Relaxed structures: AlAs/GaAs on Al0.3125Ga0.6875As(001)

Each layer is strained to the substrate's lattice, and an alloy is one quasirandom cell.

A superlattice of the two layers (Al6As12Ga6), relaxed in r2SCAN:
24
Lattice="3.9994 0 0 0 3.9994 0 0 0 33.9593" pbc="T T T"
Al 0 0 0.715
As 2 0 2.132
Al 2 2 3.55
As 0 2 4.967
Al 0 0 6.385
As 2 0 7.803
Al 2 2 9.221
As 0 2 10.638
Al 0 0 12.056
As 2 0 13.474
Al 2 2 14.891
As 0 2 16.303
Ga 0 0 17.722
As 2 0 19.135
Ga 2 2 20.546
As 0 2 21.958
Ga 0 0 23.37
As 2 0 24.782
Ga 2 2 26.194
As 0 2 27.606
Ga 0 0 29.018
As 2 0 30.43
Ga 2 2 31.843
As 0 2 33.262
